Relaxed point defects in TeCdSe4Mg4 (Imm2)

Each is one defect in a periodic cell, named by the atoms that it adds and removes. Nearby atoms may have rearranged, and its site needn't be the most stable one. Unless it was free, the lattice is the bulk crystal's, which may come from another functional.

Cd in place of one Te atom (Cd6Mg20Se20Te4, charge +2), relaxed in r2SCAN+rVV10:
50
Lattice="-8.5768 0 6.0109 2.1442 10.7499 3.0055 -4.2884 0 -12.0219" pbc="T T T"
Se -6.425 2.243 -8.978
Mg -4.205 2.536 -7.717
Mg -8.631 2.384 -7.618
Mg -4.275 6.442 -7.562
Cd -4.3 10.748 -7.462
Cd -5.5 0.016 -6.841
Te -8.53 -0.001 -6.127
Se -8.581 4.366 -6.028
Se -4.27 4.371 -5.997
Se -4.265 8.513 -5.957
Mg -2.045 8.258 -4.688
Mg -10.713 4.348 -4.593
Mg -6.448 4.328 -4.612
Mg -2.11 4.334 -4.587
Mg -6.478 8.37 -4.608
Cd -10.777 0.01 -4.345
Cd -1.907 0.002 -4.071
Se -10.661 2.291 -3.031
Se -6.403 2.321 -2.987
Se -2.174 2.325 -2.981
Se -10.724 6.369 -2.99
Se -6.423 6.366 -3.039
Se -2.122 6.39 -3.01
Mg -8.56 2.396 -1.556
Mg -8.558 6.422 -1.604
Mg -4.291 6.394 -1.604
Mg 0.024 6.404 -1.575
Mg -4.285 2.34 -1.516
Cd -4.521 10.739 -1.032
Se -8.558 4.402 -0.004
Se -4.275 4.38 0.006
Se -0.006 4.381 0.02
Se -4.269 8.407 0.017
Se -0.034 8.429 0.019
Se -8.518 8.472 -0.032
Mg -6.42 4.322 1.435
Mg -2.144 4.338 1.449
Mg -6.422 8.353 1.45
Mg -2.145 8.385 1.483
Te -6.593 10.749 2.849
Te -2.224 10.736 2.907
Se -6.467 2.278 2.99
Se -6.421 6.359 3.011
Se -2.127 6.364 3.039
Mg -8.573 2.39 4.444
Mg -4.286 6.43 4.448
Cd -4.403 10.745 4.643
Te -8.559 -0.001 5.852
Se -4.32 8.466 6.007
Mg -6.437 8.363 7.446

Cd in place of one Te atom (Cd6Mg20Se20Te4, charge +4), loosely relaxed in r2SCAN+rVV10:
50
Lattice="-8.5768 0 6.0109 2.1442 10.7499 3.0055 -4.2884 0 -12.0219" pbc="T T T"
Se -6.379 2.264 -9.006
Mg -4.199 3.041 -7.901
Cd -6.443 0.082 -7.583
Mg -8.702 2.472 -7.606
Mg -4.275 6.52 -7.625
Te -8.659 0.015 -6.024
Se -8.525 4.391 -6.011
Se -4.233 4.552 -5.938
Se -4.188 8.593 -5.927
Mg -2.01 7.774 -4.832
Mg -6.422 4.333 -4.587
Mg -10.637 4.352 -4.591
Mg -6.517 8.317 -4.561
Mg -2.079 4.222 -4.517
Cd -11.013 0.024 -4.004
Se -6.407 2.326 -2.984
Se -10.695 6.356 -2.95
Se -6.395 6.351 -3.013
Se -2.147 2.236 -2.93
Se -10.635 2.342 -2.944
Se -2.098 6.257 -2.901
Mg -8.511 6.419 -1.6
Mg -4.293 6.364 -1.571
Mg -4.285 2.308 -1.529
Mg -8.506 2.441 -1.472
Mg 0.083 6.381 -1.531
Cd 0.389 10.685 -0.995
Cd -4.708 10.725 -0.852
Te -8.707 0.001 -0.169
Se -4.298 4.336 0.003
Se -8.565 4.452 0.047
Se -8.482 8.44 0.031
Se -4.26 8.381 0.026
Se 0.053 4.347 0.069
Se 0.019 8.387 0.069
Cd -2.044 0.046 1.219
Mg -2.151 4.461 1.311
Mg -6.418 4.334 1.448
Mg -6.367 8.32 1.522
Mg -2.124 8.384 1.46
Te -2.246 10.713 2.908
Se -6.459 2.277 2.967
Se -6.389 6.328 3.049
Se -2.109 6.35 3.026
Mg -8.538 2.416 4.439
Mg -4.26 6.432 4.446
Cd -4.403 10.737 4.665
Se -4.274 8.457 5.994
Mg -6.376 8.299 7.437
Te -6.187 10.731 8.803

Cd in place of one Te atom (Cd6Mg20Se20Te4, charge -2), relaxed in r2SCAN+rVV10:
50
Lattice="-8.5768 0 6.0109 2.1442 10.7499 3.0055 -4.2884 0 -12.0219" pbc="T T T"
Cd -6.4 0.033 -10.395
Se -6.311 2.274 -8.965
Mg -4.336 6.358 -7.75
Mg -8.494 2.228 -7.58
Mg -4.057 2.309 -7.453
Se -4.447 8.376 -6.26
Se -8.546 4.336 -6.076
Se -4.291 4.488 -6.024
Cd -3.106 1.035 -4.979
Mg -2.291 8.276 -4.834
Mg -10.68 4.304 -4.63
Mg -6.429 4.325 -4.568
Mg -6.41 8.5 -4.602
Mg -2.178 4.363 -4.51
Cd -2.806 10.501 -3.539
Se -10.645 2.28 -3.089
Se -10.691 6.347 -3.064
Se -6.424 6.425 -3.058
Se -2.189 6.435 -3.005
Te -6.007 10.731 -2.995
Se -6.505 2.382 -2.917
Se -2.139 2.442 -2.848
Mg -4.348 2.38 -1.564
Mg -8.544 6.371 -1.597
Mg -8.615 2.267 -1.504
Mg -4.323 6.467 -1.529
Mg -0.08 6.456 -1.475
Cd -8.347 10.714 -1.433
Cd -3.293 10.618 -0.776
Se -8.594 8.408 -0.058
Se 0.005 4.32 0.003
Se -8.608 4.359 0.035
Se -4.332 4.373 0.035
Se -0.057 8.502 -0.025
Te -8.98 0.004 0.07
Se -4.44 8.325 0.211
Mg -2.16 4.239 1.418
Mg -2.144 8.353 1.387
Mg -6.46 4.325 1.493
Mg -6.589 8.434 1.567
Se -2.213 6.306 2.936
Te -2.212 10.743 2.893
Se -6.377 2.233 3.013
Se -6.509 6.35 3.087
Mg -8.52 2.292 4.438
Mg -4.304 6.432 4.441
Cd -4.48 10.713 4.556
Se -4.307 8.464 6.024
Mg -6.531 8.379 7.356
Te -6.327 10.693 8.916

Cd in place of one Te atom (Cd6Mg20Se20Te4, charge -4), loosely relaxed in r2SCAN+rVV10:
50
Lattice="-8.5768 0 6.0109 2.1442 10.7499 3.0055 -4.2884 0 -12.0219" pbc="T T T"
Cd -5.169 0.027 -9.226
Se -6.58 2.59 -9.2
Mg -4.44 2.57 -7.777
Mg -8.565 2.271 -7.672
Mg -4.366 6.498 -7.663
Cd -5.036 0.425 -6.347
Te -8.208 0.012 -6.078
Se -8.59 4.352 -6.094
Se -4.292 4.482 -6.088
Se -4.331 8.3 -5.963
Mg -10.727 4.317 -4.648
Mg -6.428 4.277 -4.624
Mg -6.463 8.51 -4.642
Mg -2.249 4.216 -4.512
Mg -2.086 8.451 -4.529
Cd -5.056 0.207 -3.566
Se -10.737 2.3 -3.085
Se -10.755 6.361 -3.073
Se -6.528 6.411 -3.126
Se -2.23 2.192 -3.044
Se -2.253 6.274 -3.004
Se -6.517 2.497 -2.822
Cd -0.885 9.664 -2.174
Mg -8.603 6.338 -1.613
Mg -0.1 6.341 -1.57
Mg -4.431 6.441 -1.596
Mg -4.266 2.225 -1.474
Mg -8.673 2.283 -1.538
Cd -8.436 10.715 -1.549
Se -4.394 4.389 -0.053
Se -8.58 8.393 -0.126
Se -8.671 4.343 0.032
Se -0.04 4.283 -0.036
Se -4.45 8.368 0.017
Se -0.031 8.275 0.051
Te -4.057 0.032 0.232
Mg -2.244 4.569 1.328
Mg -2.253 8.757 1.341
Mg -6.486 4.307 1.445
Mg -6.522 8.428 1.414
Cd -6.498 0.034 1.452
Se -2.21 6.59 2.907
Te 2.1 10.721 2.903
Se -6.513 2.272 3.017
Se -6.514 6.369 3.01
Te -6.742 10.721 2.995
Mg -8.722 2.261 4.365
Mg -4.307 6.444 4.396
Se -4.337 8.483 5.962
Mg -6.455 8.435 7.393

Cd in place of one Te atom (Cd6Mg20Se20Te4, charge +3, atomic moments summing to 0.4 μB), loosely relaxed in r2SCAN+rVV10:
50
Lattice="-8.5768 0 6.0109 2.1442 10.7499 3.0055 -4.2884 0 -12.0219" pbc="T T T"
Se -6.421 2.2 -8.976
Mg -4.217 2.734 -7.777
Mg -8.672 2.416 -7.622
Mg -4.267 6.466 -7.572
Cd -5.919 0.04 -7.169
Te -8.592 0.005 -6.113
Se -8.567 4.367 -6.022
Se -4.264 4.438 -5.96
Se -4.253 8.59 -5.945
Mg -2.045 8.079 -4.744
Mg -6.453 4.334 -4.594
Mg -2.089 4.299 -4.561
Mg -10.688 4.354 -4.585
Mg -6.508 8.345 -4.602
Cd -10.854 0.017 -4.2
Se -10.656 2.313 -2.988
Se -6.41 2.319 -2.991
Se -2.159 2.306 -2.955
Se -2.115 6.348 -2.967
Se -10.709 6.367 -2.965
Se -6.411 6.368 -3.027
Mg -8.537 6.42 -1.596
Mg -4.292 6.378 -1.584
Mg 0.051 6.398 -1.559
Mg -4.287 2.337 -1.526
Mg -8.539 2.404 -1.517
Cd -4.577 10.736 -0.997
Cd 0.337 10.731 -0.99
Te -8.731 -0.001 -0.148
Se -8.554 4.417 0.012
Se -4.271 4.361 0.016
Se 0.016 4.372 0.043
Se -4.264 8.403 0.013
Se -0.009 8.406 0.046
Se -8.503 8.46 0.002
Cd -2.106 0.014 1.391
Mg -6.415 4.329 1.436
Mg -2.136 4.37 1.418
Mg -6.393 8.349 1.484
Mg -2.137 8.372 1.472
Te -2.23 10.728 2.888
Se -6.466 2.278 2.969
Se -6.407 6.347 3.021
Se -2.113 6.355 3.046
Mg -8.554 2.414 4.44
Mg -4.278 6.42 4.444
Cd -4.389 10.74 4.643
Se -4.306 8.456 5.989
Mg -6.407 8.328 7.441
Te -6.306 10.745 8.824

Cd in place of one Te atom (Cd6Mg20Se20Te4, charge -1, atomic moments summing to 0.3 μB), relaxed in r2SCAN+rVV10:
50
Lattice="-8.5768 0 6.0109 2.1442 10.7499 3.0055 -4.2884 0 -12.0219" pbc="T T T"
Se -6.479 2.319 -9.16
Mg -4.302 2.382 -7.748
Mg -4.299 6.373 -7.662
Mg -8.519 2.246 -7.603
Cd -4.275 10.748 -7.461
Se -4.338 8.417 -6.167
Se -8.554 4.333 -6.082
Se -4.289 4.356 -6.061
Mg -2.167 8.331 -4.758
Mg -10.684 4.314 -4.636
Mg -6.431 4.298 -4.599
Mg -6.378 8.508 -4.607
Mg -2.193 4.309 -4.539
Cd -2.931 0.026 -4.154
Cd -5.732 0.034 -3.951
Cd -2.41 10.727 -3.538
Se -10.684 2.28 -3.101
Se -6.425 6.413 -3.105
Se -10.691 6.341 -3.047
Se -2.186 6.396 -3.026
Te -5.93 10.748 -2.996
Se -2.172 2.349 -2.901
Se -6.536 2.393 -2.873
Mg -8.53 6.361 -1.614
Mg -4.338 6.523 -1.581
Mg -8.688 2.288 -1.486
Mg -4.346 2.424 -1.542
Mg -0.062 6.441 -1.542
Cd -8.301 10.722 -1.451
Te -4.42 0.022 -0.109
Se -8.541 8.413 -0.098
Se -8.613 4.365 0.036
Se -0.002 4.36 -0.016
Se -4.363 4.461 -0.007
Te -9.084 0.001 0.076
Se -4.403 8.429 0.139
Se -0.025 8.413 0.079
Mg -2.193 4.359 1.352
Mg -2.193 8.384 1.442
Mg -6.463 4.336 1.487
Mg -6.556 8.457 1.526
Cd -6.697 0.001 1.561
Se -6.42 2.251 3.016
Se -2.177 6.346 2.983
Se -6.478 6.388 3.056
Mg -8.566 2.327 4.432
Mg -4.294 6.438 4.451
Se -4.274 8.496 6.009
Mg -6.425 8.392 7.422
Te -6.301 10.731 8.914

Cd in place of one Te atom (Cd6Mg20Se20Te4, charge -3, atomic moments summing to 0.4 μB), loosely relaxed in r2SCAN+rVV10:
50
Lattice="-8.5768 0 6.0109 2.1442 10.7499 3.0055 -4.2884 0 -12.0219" pbc="T T T"
Cd -5.427 0.008 -9.338
Se -6.621 2.567 -9.197
Te -2.155 10.731 -9.01
Mg -4.464 2.546 -7.796
Mg -4.353 6.422 -7.661
Mg -8.607 2.303 -7.644
Cd -4.801 0.193 -6.585
Te -8.121 0.045 -6.092
Se -8.606 4.378 -6.071
Se -4.328 4.41 -6.062
Se -4.293 8.244 -5.964
Mg -10.74 4.306 -4.632
Mg -6.461 4.34 -4.588
Mg -6.441 8.532 -4.631
Mg -2.253 4.158 -4.512
Mg -2.031 8.308 -4.534
Cd -5.204 0.301 -3.836
Se -10.754 2.28 -3.078
Se -10.751 6.358 -3.069
Se -6.509 6.454 -3.093
Se -2.253 2.132 -3.037
Se -2.237 6.21 -2.98
Se -6.535 2.5 -2.831
Cd -0.81 9.632 -2.131
Mg -0.081 6.343 -1.555
Mg -8.602 6.36 -1.603
Mg -4.401 6.517 -1.579
Cd -8.324 10.735 -1.559
Mg -8.699 2.295 -1.52
Mg -4.291 2.332 -1.503
Se -8.547 8.426 -0.128
Se -0.051 4.284 -0.024
Se -8.679 4.36 0.038
Se -4.421 4.454 -0.038
Se -4.383 8.494 0.01
Te -4.091 0.064 0.096
Se -0.052 8.289 0.088
Mg -2.258 4.549 1.319
Mg -6.484 8.471 1.419
Mg -2.25 8.646 1.417
Cd -6.471 0.058 1.453
Mg -6.507 4.321 1.475
Se -6.54 2.272 3.04
Se -6.504 6.406 3.012
Se -2.221 6.531 2.953
Te -6.726 10.738 3.014
Mg -8.755 2.249 4.398
Mg -4.33 6.475 4.438
Se -4.333 8.531 5.995
Mg -6.457 8.463 7.44

One interstitial Cd atom (Cd11Mg40Se40Te10, charge +2), relaxed in r2SCAN+rVV10:
101
Lattice="2.1442 -10.7499 9.0164 8.5768 0 -12.0219 6.4326 10.7499 9.0164" pbc="T T T"
Mg 8.456 -2.414 -7.577
Mg 8.451 2.419 -7.579
Se 8.561 -4.391 -6.006
Te 8.409 0.003 -6.042
Mg 10.696 -4.346 -4.563
Mg 10.698 4.347 -4.563
Cd 10.717 -0.004 -4.238
Cd 6.154 0.002 -4.102
Se 10.704 -6.4 -3.005
Se 6.427 -2.339 -2.979
Se 10.701 -2.32 -2.991
Se 6.429 2.341 -2.977
Se 10.702 2.313 -2.997
Se 10.696 6.389 -3.011
Mg 8.543 -6.417 -1.583
Mg 4.267 -2.378 -1.581
Mg 4.272 2.375 -1.576
Mg 12.832 6.419 -1.581
Mg 12.832 -2.353 -1.538
Mg 8.565 -2.341 -1.544
Mg 8.571 2.349 -1.545
Mg 12.83 2.35 -1.543
Te 4.389 -0.002 -0.157
Te 8.565 0.004 -0.091
Te 12.837 -0.001 -0.106
Se 8.518 -8.442 -0.001
Se 4.285 -4.372 0.007
Se 8.567 -4.381 -0.007
Se 12.842 -4.398 0.01
Se 8.571 4.384 -0.006
Se 12.838 4.386 -0.003
Se 12.812 8.445 -0.001
Cd 2.118 0.015 1.328
Mg 6.391 -8.388 1.442
Mg 6.434 -4.332 1.433
Mg 10.695 -4.299 1.447
Mg 6.447 4.337 1.439
Mg 10.702 4.321 1.447
Mg 14.976 4.314 1.426
Mg 10.678 8.383 1.433
Cd 6.459 0.002 1.738
Cd 10.714 0.011 1.697
Cd 14.989 0.009 1.664
Se 6.41 -6.372 3.008
Se 10.704 -6.357 3.01
Se 2.138 -2.257 3.033
Se 6.45 -2.312 3.023
Se 10.7 -2.289 3.03
Se 14.984 -2.289 3.005
Se 2.14 2.271 3.038
Se 6.456 2.312 3.026
Se 10.701 2.304 3.031
Se 14.982 2.307 3.005
Se 6.424 6.364 3.025
Se 10.696 6.376 3.003
Mg 8.551 -6.402 4.431
Mg 12.849 -2.339 4.433
Mg 12.847 2.352 4.434
Mg 12.833 6.405 4.425
Mg 4.284 -6.443 4.456
Mg 4.384 -2.431 4.471
Mg 8.583 -2.358 4.467
Cd 2.155 0.005 4.477
Mg 4.391 2.435 4.475
Mg 8.588 2.37 4.471
Mg 8.568 6.433 4.453
Te 17.012 0.004 5.849
Te 8.524 0.004 5.918
Te 12.814 0.008 5.896
Se 4.283 -8.468 6.028
Se 4.279 -4.402 6.048
Se 8.564 -4.381 6.022
Te 4.456 0 6.002
Se 4.278 4.409 6.041
Se 8.567 4.392 6.029
Se 12.842 4.378 6.004
Se 8.567 8.465 6.026
Mg 2.118 -8.391 7.403
Mg 6.408 8.396 7.406
Mg 6.44 -4.337 7.461
Mg 10.711 -4.312 7.457
Mg 10.712 4.318 7.454
Mg 6.437 4.354 7.46
Cd 10.692 0.008 7.693
Cd 14.918 0.001 7.709
Cd 6.693 0.007 7.985
Se 6.431 -6.384 9.035
Se 10.688 -2.288 9.035
Se 10.693 2.304 9.04
Se 6.42 6.409 9.023
Se 6.412 -2.342 9.083
Se 6.416 2.357 9.083
Mg 4.275 -6.366 10.405
Mg 8.571 6.38 10.403
Mg 8.581 -2.365 10.49
Mg 8.581 2.393 10.488
Te 8.556 0.016 11.897
Te 12.859 -0.003 11.899
Se 8.57 4.423 12.047
Mg 6.421 -4.303 13.458
Cd 10.694 -0.004 13.675
